Relaxed structures from a DFT study of interstitial F in amorphous In-Zn oxide (In:Zn = 5:1)

They can include metastable forms and reference structures, such as a clean host or a free molecule. Learned potentials proposed many of the starting structures, and made any amorphous part.

A periodic cell (FIn60O102Zn12, charge -1), relaxed in r2SCAN:
175
Lattice="13.2354 0 0 0 13.2354 0 0 0 13.2354" pbc="T T T"
O 10.911 2.986 0.096
O 3.367 4.34 0.101
Zn 0.001 6.307 0.327
In 6.814 6.232 0.403
O 0.71 11.655 0.459
In 7.604 13.093 0.62
O 8.303 1.838 0.674
In 12.872 3.029 0.744
O 4.823 6.904 0.844
O 9.018 8.511 0.825
O 11.26 10.431 0.844
O 6.681 4.158 1.105
In 4.012 8.875 1.117
O 5.57 12.883 1.075
O 0.072 1.006 1.214
O 11.196 6.193 1.153
Zn 4.87 3.614 1.339
O 1.579 6.297 1.32
In 11.124 8.41 1.275
In 12.062 12.327 1.428
O 3.53 2.184 1.482
O 3.92 10.896 1.618
O 1.664 9.32 1.698
O 6.292 9.366 1.785
Zn 2.427 4.669 1.85
O 0.927 3.581 2.342
In 1.883 11.338 2.262
O 10.483 0.011 2.398
In 7.805 2.96 2.447
O 7.775 12.031 2.438
O 7.011 6.661 2.538
In 8.084 8.499 2.643
O 2.622 13.154 2.62
In 4.503 0.774 2.696
In 1.6 1.639 2.759
O 11.474 3.542 2.792
In 5.849 11.168 2.839
O 4.127 4.706 2.851
In 1.336 7.574 2.875
In 10.528 5.493 2.99
O 12.397 8.103 2.995
In 4.98 6.541 3.075
O 3.506 7.986 3.19
O 13.134 11.752 3.224
O 5.934 2.304 3.389
O 8.75 4.529 3.424
In 10.803 1.705 3.543
O 9.534 7.298 3.731
In 9.367 12.125 3.829
O 8.708 1.702 3.866
O 13.038 1.633 4.015
O 10.519 10.406 4.015
In 12.589 9.911 4.165
O 3.109 2.041 4.3
Zn 4.401 3.46 4.348
In 12.998 3.814 4.308
O 0.962 5.714 4.339
O 7.811 9.642 4.32
F 2.276 10.984 4.31
O 5.387 12.806 4.264
In 7.92 6.031 4.593
O 5.05 10.075 4.555
In 6.975 0.945 4.796
O 1.098 8.544 4.773
O 11.451 5.37 4.901
O 5.926 6.655 5.027
In 3.134 9.182 4.982
In 12.893 13.019 5.017
O 10.825 0.185 5.145
In 12.729 7.015 5.253
In 9.622 9.043 5.346
O 8.09 12.548 5.477
In 6.343 8.711 5.59
O 3.848 4.701 5.72
O 11.642 8.635 5.872
O 13.052 11.075 5.919
Zn 4.999 11.52 5.926
Zn 2.319 1.883 6.021
O 8.256 7.664 6.128
O 1.271 0.293 6.242
O 11.253 2.927 6.191
O 0.898 3.393 6.169
In 1.889 5.259 6.207
Zn 10.185 4.524 6.28
O 6.422 2.248 6.355
O 8.186 4.883 6.388
O 4.094 8.03 6.496
O 3.274 10.615 6.68
In 10.236 1.177 6.911
In 4.837 6.076 6.919
O 0.261 6.353 7.099
O 6.61 10.052 7.086
In 1.6 11.72 7.078
O 9.827 10.297 7.267
In 11.975 10.033 7.438
In 7.954 11.638 7.37
O 5.606 12.492 7.543
In 5.261 1.256 7.727
O 3.338 1.947 7.73
In 12.814 2.791 7.753
In 7.245 3.571 7.834
O 12.086 0.833 7.909
O 10.304 5.687 7.908
In 8.361 6.604 7.878
O 2.882 5.674 8.034
Zn 3.719 9.204 7.99
O 9.028 0.017 8.123
O 9.213 2.793 8.212
O 6.201 7.11 8.208
O 5.307 4.45 8.455
O 0.059 11.258 8.528
In 12.107 6.348 8.632
Zn 6.699 9.133 8.849
O 11.536 8.508 8.902
In 3.313 3.774 9.031
O 2.777 12.261 8.955
O 1.219 2.767 9.162
Zn 4.749 11.759 9.204
O 6.592 1.851 9.258
O 12.129 4.153 9.312
O 7.902 5.102 9.351
O 8.402 8.059 9.42
O 2.327 8.966 9.396
O 4.954 9.83 9.384
In 9.674 9.755 9.388
O 7.81 10.829 9.445
In 2.208 0.936 9.613
In 9.934 4.257 9.639
In 2.156 6.866 9.602
In 8.668 1.314 9.73
In 11.885 12.993 9.7
In 5.972 5.917 9.964
In 1.408 10.958 10.122
O 0.168 6.736 10.227
O 10.694 11.388 10.226
O 10.708 1.314 10.415
O 3.721 2.162 10.396
O 4.191 7.026 10.507
O 0.597 13.098 10.586
O 2.379 4.969 10.668
In 0.501 3.983 10.845
Zn 5.563 1.228 10.866
O 10.57 6.001 10.861
Zn 7.364 11.946 10.924
O 5.435 12.508 10.906
In 12.162 8.3 10.974
In 3.954 9.116 11.079
O 8.901 3.098 11.171
O 13.192 10.052 11.275
In 8.907 7.222 11.367
O 10.165 8.963 11.445
O 8.092 0.419 11.587
O 2.696 10.739 11.774
O 5.859 5.145 11.866
O 7.032 7.749 12.069
O 1.074 2.441 12.268
In 10.394 11.021 12.287
O 2.975 0.29 12.358
In 9.986 1.4 12.413
In 7.224 3.456 12.372
In 3.684 6.096 12.39
O 5.559 2.22 12.482
In 0.912 0.248 12.648
In 3.353 2.368 12.555
O 12.79 4.734 12.575
O 2.802 8.116 12.612
O 5.206 9.981 12.554
O 8.593 5.503 12.746
O 8.216 11.268 12.664
In 10.598 4.939 12.751
In 4.273 11.939 12.821
O 11.191 12.932 12.771
O 12.692 8.058 13.027
In 1.073 9.599 12.962
In 7.197 9.528 13.119

A periodic cell (FIn60O102Zn12, charge -1), relaxed in HSE06:
175
Lattice="13.2354 0 0 0 13.2354 0 0 0 13.2354" pbc="T T T"
O 10.918 2.992 0.098
O 3.364 4.357 0.075
Zn 13.224 6.3 0.33
In 6.834 6.24 0.411
O 0.715 11.652 0.451
In 7.605 13.081 0.634
O 8.301 1.809 0.694
In 12.889 3.001 0.694
O 4.845 6.918 0.841
O 11.277 10.434 0.821
O 9.046 8.554 0.87
O 6.689 4.156 1.085
In 4.026 8.884 1.111
O 5.576 12.886 1.063
O 0.079 0.993 1.183
O 11.19 6.187 1.177
Zn 4.867 3.637 1.325
In 11.142 8.419 1.264
O 1.549 6.304 1.352
In 12.062 12.326 1.414
O 3.534 2.201 1.471
O 3.932 10.898 1.608
O 1.685 9.333 1.679
Zn 2.412 4.671 1.831
O 6.304 9.38 1.8
In 1.892 11.347 2.246
O 0.906 3.564 2.304
In 7.79 2.958 2.442
O 7.777 12.021 2.443
O 7.004 6.672 2.53
O 10.521 13.217 2.458
O 2.623 13.166 2.597
In 4.502 0.781 2.667
In 8.087 8.487 2.657
In 1.592 1.64 2.752
O 11.441 3.529 2.847
O 4.125 4.731 2.831
In 5.846 11.173 2.841
In 1.338 7.609 2.865
In 10.509 5.476 3.004
O 12.406 8.142 2.977
In 4.985 6.554 3.071
O 3.518 7.996 3.181
O 13.14 11.738 3.209
O 5.927 2.299 3.375
O 8.714 4.54 3.407
In 10.788 1.694 3.565
O 8.694 1.7 3.848
O 9.518 7.275 3.752
In 9.362 12.11 3.838
O 13.045 1.63 4.006
O 10.513 10.407 4.053
In 12.578 9.914 4.164
O 5.39 12.82 4.234
O 3.078 2.052 4.292
Zn 4.356 3.476 4.322
In 12.996 3.811 4.295
O 7.829 9.61 4.333
F 2.296 10.961 4.276
O 0.947 5.69 4.354
In 7.917 6.029 4.608
O 5.065 10.08 4.564
In 6.976 0.945 4.783
O 1.111 8.528 4.763
O 11.45 5.375 4.902
O 5.937 6.672 5.018
In 3.15 9.175 4.977
In 12.887 13.007 4.984
O 10.837 0.211 5.18
In 12.742 7.004 5.256
In 9.631 9.017 5.353
O 8.085 12.544 5.469
In 6.357 8.721 5.599
O 3.832 4.735 5.701
O 11.652 8.62 5.866
O 13.033 11.073 5.903
Zn 4.986 11.533 5.917
Zn 2.286 1.868 6.015
O 8.262 7.661 6.15
O 1.252 0.266 6.22
O 0.875 3.388 6.174
In 1.872 5.24 6.214
O 11.245 2.928 6.256
Zn 10.202 4.541 6.302
O 6.444 2.232 6.356
O 8.193 4.885 6.394
O 4.109 8.04 6.489
O 3.253 10.609 6.668
In 4.823 6.085 6.905
In 10.265 1.173 6.956
O 0.244 6.336 7.099
O 6.642 10.061 7.087
In 1.585 11.707 7.063
O 9.847 10.29 7.279
In 11.983 10.018 7.428
In 7.992 11.632 7.36
O 5.567 12.507 7.532
In 5.26 1.266 7.711
O 3.342 1.956 7.714
In 12.805 2.801 7.772
In 7.249 3.567 7.824
O 10.299 5.695 7.939
In 8.354 6.601 7.89
O 12.089 0.844 7.984
O 2.874 5.67 8.026
Zn 3.717 9.208 7.987
O 9.013 0.034 8.123
O 9.202 2.797 8.247
O 6.193 7.092 8.201
O 5.293 4.439 8.438
O 0.104 11.187 8.504
In 12.107 6.348 8.639
O 11.534 8.512 8.906
Zn 6.714 9.152 8.85
O 2.757 12.271 8.948
In 3.303 3.762 9.02
O 6.576 1.85 9.244
O 1.211 2.756 9.155
Zn 4.737 11.762 9.194
O 12.13 4.156 9.328
O 7.883 5.094 9.337
O 8.405 8.058 9.428
O 2.353 8.94 9.407
O 4.959 9.83 9.386
In 9.689 9.753 9.395
O 7.842 10.837 9.44
In 2.186 0.935 9.591
In 2.16 6.851 9.604
In 8.648 1.32 9.738
In 9.919 4.261 9.652
In 11.866 13.02 9.767
In 5.952 5.89 9.932
In 1.425 10.947 10.108
O 0.167 6.764 10.209
O 10.727 11.375 10.249
O 10.672 1.316 10.449
O 3.689 2.147 10.388
O 4.193 7.013 10.513
O 2.365 4.955 10.634
O 0.595 13.092 10.597
In 0.505 3.975 10.839
Zn 5.554 1.225 10.859
O 10.547 5.973 10.878
Zn 7.353 11.944 10.921
O 5.427 12.503 10.9
In 12.176 8.322 10.967
In 3.961 9.112 11.075
O 8.876 3.11 11.186
O 0.006 10.032 11.268
In 8.916 7.225 11.369
O 10.176 8.958 11.443
O 8.071 0.423 11.578
O 2.712 10.739 11.758
O 5.882 5.179 11.851
O 7.078 7.768 12.117
O 1.083 2.432 12.251
In 10.365 11.025 12.301
O 3.006 0.291 12.396
In 9.948 1.42 12.432
O 5.547 2.26 12.447
In 7.203 3.484 12.354
In 3.73 6.112 12.396
In 3.357 2.374 12.547
O 12.794 4.724 12.567
O 2.83 8.119 12.619
O 5.213 9.973 12.553
In 0.963 0.231 12.652
O 8.202 11.269 12.669
In 10.6 4.943 12.772
O 8.608 5.526 12.763
In 4.289 11.928 12.814
O 11.104 12.935 12.81
O 12.694 8.056 13.017
In 1.093 9.595 12.956
In 7.201 9.537 13.149
